Relaxed structures: amorphous As48Ga14Se38

A learned potential made each cell by melting and quenching, and DFT then relaxed it at 0 K.

A cell of the glass, with its volume free (As48Ga14Se38), relaxed in r2SCAN+rVV10:
100
Lattice="13.8556 0 0 0 13.8556 0 0 0 13.8556" pbc="T T T"
As 3.716 11.672 0.037
As 13.132 1.835 0.421
As 6.005 5.219 0.441
Se 9.091 9.866 0.647
Ga 3.183 3.007 0.717
As 6.767 13.628 0.734
As 2.5 5.391 0.812
Ga 7.08 8.614 0.756
As 9.233 2.184 0.933
Se 9.797 6.186 0.957
Se 4.375 13.799 0.954
As 5.322 10.341 1.378
As 9.991 12.778 1.534
As 1.872 11.621 1.72
Ga 12.326 12.008 1.778
As 1.966 9.17 1.875
Ga 10.225 4.099 1.993
Se 13.628 0.272 2.242
As 6.607 12.018 2.622
Se 6.432 7.503 2.764
As 8.89 10.96 2.77
As 9.647 0.834 2.998
Se 2.984 2.269 3.034
Ga 8.574 6.534 2.959
As 6.551 2.909 3.143
Se 12.352 3.823 3.052
Se 13.43 7.018 3.088
As 3.975 9.6 3.33
Ga 11.939 1.515 3.606
Se 12.663 10.76 3.808
Se 3.154 11.821 3.773
As 0.519 9.067 3.896
Se 8.409 4.269 3.999
As 4.389 3.77 4.272
Se 10.01 7.935 4.293
Se 6.491 0.873 4.506
As 12.611 6.046 5.176
As 1.143 0.3 5.443
As 3.149 7.171 5.63
Se 0.66 4.613 5.73
Se 9.833 12.809 5.657
Se 7.084 10.056 5.94
Se 12.855 1.328 5.953
As 4.69 2.131 6.189
Ga 8.182 0.521 6.309
As 8.717 8.157 6.268
As 1.037 11.888 6.501
As 13.579 7.961 6.603
Se 5.3 6.554 6.675
Se 3.162 9.354 6.652
Se 9.043 2.712 6.813
As 10.54 9.714 6.996
As 2.296 1.796 7.073
As 1.463 6.289 7.241
Ga 11.548 13.458 7.195
Ga 5.388 8.943 7.412
As 5.051 4.085 7.817
Se 13.126 11.913 8.042
Se 6.684 13.412 7.951
Ga 7.47 11.082 8.194
As 2.965 12.039 8.188
Ga 7.475 3.909 8.307
As 11.727 7.953 8.285
Se 11.814 4.101 8.6
Se 8.203 6.123 8.88
Se 2.682 0.472 8.995
Ga 10.134 2.445 9.029
Se 9.663 10.658 9.009
Se 10.974 0.298 9.447
Ga 10.555 5.94 9.388
Se 5.873 9.865 9.497
Se 2.272 4.707 9.921
As 2.683 8.731 10.143
As 12.702 9.352 10.075
Ga 7.315 0.318 10.213
As 4.449 3.668 10.249
Se 1.958 11.042 10.193
As 0.448 7.506 10.314
Se 8.021 2.67 10.367
As 13.217 1.957 10.668
As 5.31 5.924 10.815
Se 5.265 13.64 11.298
Se 8.732 12.745 11.492
As 0.996 3.689 11.677
Se 11.211 6.256 11.674
As 11.026 8.64 11.788
Se 11.389 2.953 11.91
As 7.345 5.673 12.238
Se 7.041 8.062 12.283
As 0.348 0.478 12.507
As 2.41 1.874 12.47
As 6.661 12.138 12.576
As 0.591 7.612 12.742
As 2.915 8.551 12.696
As 4.042 6.299 12.998
As 10.947 1.083 13.406
Se 5.405 3.072 13.504
Se 13.108 11.084 13.475
As 0.354 5.277 13.6
As 12.418 8.825 13.83

A cell of the glass, with its volume free (As48Ga14Se38), relaxed in r2SCAN+rVV10:
100
Lattice="13.8925 0 0 0 13.8925 0 0 0 13.8925" pbc="T T T"
Se 3.016 1.759 0.113
Ga 0.689 2.258 0.426
Se 13.253 7.458 0.641
Se 10.473 2.245 0.79
As 2.735 12.438 0.771
As 7.282 4.465 0.915
Se 13.406 0.084 1.081
Se 4.88 7.113 1.167
As 2.945 10.01 1.212
As 8.242 11.527 1.293
Ga 0.853 5.787 1.498
Se 10.401 12.494 1.505
As 6.183 2.322 1.634
As 3.835 3.147 1.891
As 5.404 9.332 2.02
Se 0.08 3.639 2.217
As 9.411 9.532 2.313
As 13.118 9.019 2.394
As 5.032 13.231 2.542
As 0.696 12.829 2.907
As 7.531 8.186 3.216
As 1.605 9.155 3.152
Se 9.666 4.806 3.251
As 2.251 6.788 3.309
As 3.711 1.281 3.549
Se 11.081 1.44 3.792
Se 7.145 13.294 3.786
As 6.846 2.704 4.021
As 12.339 7.387 4.103
As 12.532 12.082 4.106
As 1.399 0.798 4.39
Ga 7.972 5.971 4.375
Se 5.86 4.871 4.557
As 4.765 9.585 4.56
As 4.188 12.063 4.629
Ga 10.568 3.44 5.012
As 7.213 9.796 5.045
As 0.157 4.173 5.237
As 0.605 6.675 5.168
As 12.293 0.247 5.491
As 5.017 1.8 5.54
As 11.544 9.104 5.733
As 13.584 10.484 5.726
As 2.038 12.811 5.927
As 5.926 13.354 5.89
As 10.08 13.356 6.149
Se 8.625 2.799 6.602
Se 12.066 4.384 6.603
Se 8.809 6.687 6.648
Se 2.068 3.828 6.682
As 7.31 8.535 7.253
Se 5.169 7.537 7.386
Se 3.068 0.033 7.693
As 12.015 7.746 7.745
As 13.229 11.999 7.696
As 9.989 1.21 7.875
Se 10.846 11.969 8.015
Ga 8.636 4.664 8.192
Ga 1.691 2.084 8.324
As 0.398 8.569 8.4
Se 13.31 1.49 8.721
Se 6.192 0.641 8.862
Se 6.371 4.307 9.056
As 8.413 13.706 9.232
Se 2.839 10.443 9.288
Ga 4.503 8.717 9.374
As 11.092 9.338 9.417
Se 0.256 5.277 9.492
Se 10.463 4.311 9.632
As 13.339 10.477 9.662
Se 2.982 2.613 10.289
As 0.419 7.339 10.521
As 6.377 2.302 10.593
Se 6.059 10.169 10.634
Se 4.107 6.741 10.727
Se 8.201 7.311 10.931
Ga 13.241 0.821 11.009
As 8.755 1.537 11.007
Ga 6.327 5.732 11.01
Ga 1.29 3.984 11.233
Ga 10.319 6.005 11.237
Se 11.885 7.959 11.275
Ga 3.791 10.896 11.423
Se 1.424 13.605 11.629
Se 11.399 13.307 11.653
Se 13.296 2.892 12.363
Se 7.766 0.269 12.8
Se 2.333 9.315 12.847
Se 5.704 4.48 12.95
As 8.685 10.791 12.879
Ga 3.526 7.172 13.046
As 6.516 9.646 12.998
Se 4.45 12.542 12.972
As 9.074 3.543 13.304
Se 2.082 5.277 13.266
As 7.833 7.518 13.359
As 0.517 12.314 13.358
Se 10.494 5.472 13.537
Ga 10.091 0.164 13.572
As 9.889 8.817 13.851

A cell of the glass, with its volume free (As48Ga14Se38), relaxed in r2SCAN+rVV10:
100
Lattice="13.9278 0 0 0 13.9278 0 0 0 13.9278" pbc="T T T"
Se 7.548 2.346 0.255
As 2.647 10.474 0.622
As 3.129 7.01 0.681
Se 13.357 11.541 0.807
As 9.537 6.629 1.111
Se 12.493 6.156 1.25
As 11.608 9.945 1.177
As 4.056 2.088 1.28
As 1.572 1.615 1.362
As 13.437 8.298 1.52
Se 7.096 6.925 1.602
As 4.36 8.931 1.65
Se 11.998 0.964 1.857
Se 8.011 10.54 2.119
As 9.88 13.712 2.205
Se 2.066 5.708 2.378
Ga 8.091 1.498 2.511
Ga 13.357 12.99 2.702
Se 1.847 13.597 2.797
Se 6.141 13.818 3.02
Se 10.999 4.396 3.449
As 9.937 7.551 3.354
As 7.632 8.492 3.353
As 11.212 9.762 3.639
Ga 12.242 2.442 3.811
Se 0.6 3.141 4.017
As 13.111 8.137 3.975
Ga 7.121 11.759 3.957
Se 7.45 3.175 4.076
Ga 2.471 6.978 4.349
Se 1.32 9.255 4.408
Se 4.804 10.962 4.533
As 3.845 2.063 4.632
Ga 10.326 13.252 4.564
Se 4.772 7.086 4.787
Se 12.551 12.173 4.757
As 1.512 1.187 5.138
Ga 9.584 3.383 5.059
As 5.781 0.666 5.4
Se 11.016 1.415 5.672
Se 8.554 12.214 5.802
Se 4.286 3.988 6.041
Se 0.965 6.084 6.114
Ga 4.784 8.989 6.176
As 4.849 12.457 6.43
Se 2.471 12.718 6.574
Ga 1.176 8.481 6.829
As 7.93 7.292 7.094
Se 9.604 4.482 7.208
As 11.583 7.124 7.244
Se 6.88 9.462 7.226
Ga 2.233 4.428 7.342
Se 1.106 2.25 7.503
Se 12.895 9.148 7.506
As 11.767 3.651 7.798
Se 3.124 9.242 7.881
Ga 2.813 0.614 8.099
Se 12.99 13.478 8.22
Se 5.116 1.131 8.397
As 11.125 12.111 8.428
Ga 4.918 3.512 8.489
As 6.123 6.562 8.616
As 9.701 8.052 8.647
Se 12.666 5.69 8.922
Se 6.887 4.429 9.431
Se 3.105 4.719 9.515
Se 10.859 2.421 9.688
As 9.9 6.14 10.235
Se 2.49 13.459 10.236
As 11.68 10.461 10.325
As 8.019 10.927 10.317
As 9.598 12.888 10.309
Ga 0.082 13.051 10.324
As 6.596 8.116 10.484
As 7.757 0.661 10.773
Se 0.036 10.745 10.851
As 6.201 12.6 10.932
As 12.792 2.667 11.092
Se 2.952 8.572 11.35
As 2.231 1.754 11.452
As 11.491 7.512 11.542
As 4.652 2.111 11.79
As 8.023 6.621 11.857
As 4.89 7.201 12.031
Se 13.036 0.45 12.142
Se 0.975 5.721 12.116
As 10.802 11.921 12.253
As 3.965 10.551 12.411
As 8.709 10.608 12.7
Ga 12.525 5.701 12.819
Se 11.646 3.486 13.003
As 9.551 8.183 12.988
As 8.274 0.325 13.182
As 1.567 3.768 13.23
As 1.789 0.119 13.257
As 4.383 0.317 13.442
As 3.995 3.932 13.461
As 5.739 9.069 13.494
As 6.325 12.638 13.461
As 1.386 8.511 13.593

A cell of the glass, with its volume free (As48Ga14Se38), relaxed in r2SCAN+rVV10:
100
Lattice="13.9606 0 0 0 13.9606 0 0 0 13.9606" pbc="T T T"
Se 2.619 10.493 0.091
As 8.178 5.193 0.504
Se 13.783 12.915 0.59
Se 8.865 10.157 0.699
Se 10.458 6.264 0.81
As 4.781 9.892 0.938
As 6.733 1.591 1.18
Se 5.647 12.14 1.171
Se 3.906 4.171 1.713
As 8.585 3.065 1.799
Ga 8.978 8.034 1.757
Se 0.134 4.912 1.875
Ga 1.533 11.604 1.927
Se 7.054 6.654 2.085
As 0.758 8.147 2.061
Se 1.018 1.508 2.281
Ga 7.508 11.333 2.407
Se 11.348 2.846 2.615
As 4.857 2.222 2.769
Se 0.002 10.149 3.063
Ga 11.148 6.375 3.21
Se 2.825 7.597 3.21
Se 2.992 12.932 3.336
As 13.656 3.131 3.372
Se 12.127 12.855 3.527
As 8.851 13.167 3.517
As 13.587 6.476 3.615
Se 10.379 8.682 3.654
Ga 10.839 0.875 3.911
As 8.105 3.109 4.209
As 1.376 0.377 4.439
Se 6.763 10.081 4.386
As 5.731 3.755 4.535
As 9.29 5.233 4.642
As 10.449 11.763 4.822
As 2.906 2.396 4.879
Se 7.026 13.878 4.883
Ga 8.63 8.873 5.313
As 1.228 4.162 5.534
Ga 2.273 8.151 5.452
Se 7.548 6.661 5.599
Se 10.495 1.235 6.245
As 4.991 2.012 6.268
Se 0.113 8.8 6.305
Se 3.486 9.988 6.441
As 6.513 12.115 6.44
Se 2.896 6.003 6.697
Se 11.796 6.576 6.779
As 10.271 4.728 6.864
As 10.699 12.953 6.953
Se 1.102 12.926 7.067
Se 0.128 3.229 7.439
Se 9.664 9.457 7.421
As 1.427 10.365 7.575
As 8.187 5.677 7.849
As 8.532 11.86 7.865
Ga 13.196 5.33 8.224
As 3.194 13.278 8.18
Se 4.585 3.257 8.264
Se 6.732 13.762 8.515
As 1.465 6.405 8.58
Se 8.744 2.936 8.854
Se 6.087 8.593 8.907
Ga 8.398 7.931 8.967
As 5.152 6.397 9.32
As 12.016 1.622 9.398
As 2.535 1.306 9.624
As 2.262 8.46 9.685
Se 12.668 8.881 9.748
Ga 6.532 3.191 9.779
As 12.837 13.262 9.808
As 6.393 11.765 9.9
As 2.562 11.746 10.14
As 9.706 1.339 10.408
As 2.184 4.98 10.462
Se 12.338 5.235 10.552
As 10.145 11.603 10.554
Se 6.539 5.329 10.948
As 1.101 13.642 10.853
As 3.589 6.931 11.169
As 0.44 8.431 11.323
As 4.233 0.664 11.431
Se 9.054 7.975 11.387
Ga 11.003 9.46 11.402
As 6.499 1.491 11.547
Ga 12.317 2.81 11.507
As 4.512 12.195 11.58
As 8.051 12.109 11.736
As 0.339 5.927 11.818
As 11.635 12.934 11.95
Se 10.083 2.634 12.43
Ga 7.678 9.815 12.468
Se 5.417 9.113 12.663
As 13.425 11.327 12.681
Se 0.167 2.766 13.028
Ga 1.082 0.566 13.175
As 6.163 3.154 13.311
As 3.691 3.372 13.447
Se 12.109 9.538 13.566
As 3.467 0.916 13.75

A cell of the glass, with its volume free (As48Ga14Se38), relaxed in r2SCAN+rVV10:
100
Lattice="13.9316 0 0 0 13.9316 0 0 0 13.9316" pbc="T T T"
As 1.573 13.394 0.337
As 8.309 13.666 0.281
Ga 4.831 0.694 0.478
Se 13.2 3.254 0.484
Se 9.174 3.307 0.602
As 1.626 6.026 0.887
Se 11.524 6.527 0.898
As 10.585 8.829 0.87
As 12.431 1.058 1.131
As 8.159 8.537 1.44
Ga 2.771 8.166 1.587
Se 4.653 12.436 1.676
As 11.405 12.055 1.85
Ga 9.775 5.162 2.068
Se 0.815 9.538 2.139
As 6.099 1.923 2.16
As 0.547 0.464 2.397
As 13.628 6.31 2.397
As 7.04 13.543 2.439
As 2.174 4.229 2.511
As 13.652 3.843 2.766
Se 8.104 6.686 2.911
As 11.227 9.842 3.038
As 13.576 12.205 3.11
Se 4.122 8.329 3.629
Se 8.961 0.819 3.889
Ga 4.163 13.366 3.851
Se 4.493 1.79 3.953
As 4.712 6.058 4.043
Se 9.081 10.42 4.088
Se 10.597 4.505 4.252
As 11.448 6.727 4.745
As 2.591 4.957 4.843
Se 2.302 12.194 4.797
Ga 9.729 12.611 4.763
As 12.132 12.99 4.974
As 1.242 6.984 5.165
As 11.875 1.465 5.39
Se 6.05 12.607 5.461
Se 0.274 2.049 5.726
Ga 7.514 0.644 5.875
Se 13.644 9.919 5.912
As 13.237 5.586 6.04
Ga 1.516 0.043 6.127
Se 5.378 6.012 6.385
As 7.208 7.536 6.658
Se 7.051 2.671 7.031
As 8.923 5.734 7.027
As 10.536 7.604 6.972
As 12.456 11.614 7.035
Se 3.508 1.044 7.121
Se 9.127 13.158 7.148
Se 2.216 7.552 7.373
Ga 4.901 13.026 7.533
As 10.988 0.705 7.737
Ga 0.005 8.495 7.865
Se 3.658 10.866 7.894
Se 0.175 13.154 8.016
As 1.738 4.883 8.141
As 12.443 6.586 8.188
Se 7.07 10.469 8.626
As 10.19 2.862 8.818
Se 0.782 2.608 9.058
Ga 6.443 1.831 9.163
As 7.087 7.547 9.234
Ga 1.774 11.783 9.2
Se 8.239 5.43 9.348
Ga 2.727 1.199 9.401
As 3.886 4.917 9.442
Se 6.243 13.454 9.431
Se 0.127 10.097 9.801
As 4.677 7.883 9.907
As 5.023 10.424 9.929
Se 4.394 2.693 10.371
As 11.908 2.033 10.452
As 1.77 5.616 10.513
Se 10.217 13.012 10.531
As 8.562 2.336 10.683
Se 10.271 9.321 10.722
As 7.926 9.406 10.721
Se 2.515 13.287 10.848
Se 12.461 4.233 11.247
As 1.562 8.613 11.155
As 0.824 3.466 11.356
As 10.22 0.984 11.962
Ga 10.341 11.302 12.204
Se 6.412 4.404 12.28
As 4.19 7.303 12.341
As 8.833 4.364 12.386
As 2.416 10.517 12.494
Se 13.71 7.871 12.551
Se 6.547 0.32 12.715
As 13.37 13.842 13.025
Se 8.039 7.374 13.209
As 12.435 11.596 13.583
Se 2.692 1.5 13.696
As 5.977 6.278 13.722
Se 8.441 11.273 13.689
As 4.17 9.326 13.752
Ga 0.392 9.91 13.784

A cell of the glass, with its volume free (As48Ga14Se38), relaxed in r2SCAN+rVV10:
100
Lattice="13.8888 0 0 0 13.8888 0 0 0 13.8888" pbc="T T T"
As 7.508 11.594 0.118
As 9.651 7.556 0.501
As 12.375 4.113 0.567
As 6.384 5.56 0.717
Se 4.956 8.511 0.731
Se 1.217 9.974 0.845
As 2.55 2.87 0.95
As 8.428 4.183 0.945
Se 5.758 1.56 1.326
As 10.29 9.672 1.596
As 10.877 12.612 1.605
Ga 1.958 12.256 1.667
As 8.451 13.285 1.724
Se 12.248 0.735 1.858
As 3.377 5.035 1.882
As 9.897 5.794 2.198
As 13.863 3.502 2.498
Se 4.17 12.035 2.5
Se 12.192 8.617 2.564
As 3.773 1.534 2.744
Ga 4.306 9.672 2.701
As 1.121 5.717 2.773
Se 1.853 8.973 2.885
As 6.174 6.494 2.995
As 8.443 9.43 3.24
Se 0.327 12.413 3.429
Se 9.179 1.964 3.616
As 3.97 3.716 3.869
As 6.364 4.189 3.904
As 8.438 6.963 3.891
Ga 11.477 1.561 4.015
Se 12.415 3.786 4.36
As 1.553 10.854 4.652
Se 5.214 9.004 4.822
Ga 11.557 8.953 4.848
Se 9.682 10.444 4.998
Se 1.498 6.112 5.101
Se 5.853 0.947 5.283
Se 12.383 0.109 5.717
Ga 8.064 1.7 5.652
As 5.078 11.227 5.69
As 0.87 1.977 5.792
Se 11.281 6.806 5.783
Se 13.498 10.141 6.023
As 6.378 5.193 6.168
As 2.315 4.156 6.32
Se 2.625 0.567 6.727
Se 8.214 3.78 7.047
Ga 4.7 1.829 7.198
Se 8.821 0.203 7.44
As 3.182 11.044 7.354
As 4.493 4.289 7.477
As 6.848 11.205 7.471
Ga 11.147 0.838 7.658
Se 3.049 8.601 7.743
As 11.591 3.232 7.85
Se 6.941 8.833 7.86
Ga 0.624 8.972 7.915
Ga 10.9 7.534 7.956
As -0.001 2.377 8.115
As 1.12 4.526 8.557
Se 10.392 9.929 8.595
As 0.177 12.956 8.639
Ga 7.843 2.022 8.818
As 4.918 12.062 8.832
Se 13.086 7.418 9.159
Se 9.199 6.519 9.301
Se 5.647 1.391 9.411
Se 11.859 13.27 9.473
As 8.442 8.767 9.737
Se 0.456 10.685 9.653
Se 2.668 3.37 9.988
Se 5.471 6.546 10.125
Ga 4.114 8.485 10.086
Ga 12.244 9.527 10.163
Se 1.815 13.816 10.235
As 11.22 3.569 10.296
As 5.261 10.591 10.705
Se 9.204 2.281 10.758
Ga 3.97 5.029 11.182
Se 12.752 1.973 11.272
Se 2.242 8.27 11.704
As 0.349 5.442 11.832
As 1.598 12.269 12.043
As 9.211 11.507 12.215
Se 5.66 3.589 12.27
As 7.557 13.36 12.268
As 4.032 11.854 12.433
As 11.238 7.223 12.526
Se 12.088 9.516 12.514
Se 8.813 5.055 12.569
As 0.169 3.205 12.848
As 2.497 6.124 12.842
As 7.592 7.102 13.064
As 10.947 13.062 13.067
As 4.317 1.918 13.304
Ga 3.356 9.728 13.394
As 9.155 0.82 13.668
As 13.165 6.413 13.86
Se 1.491 13.868 13.87
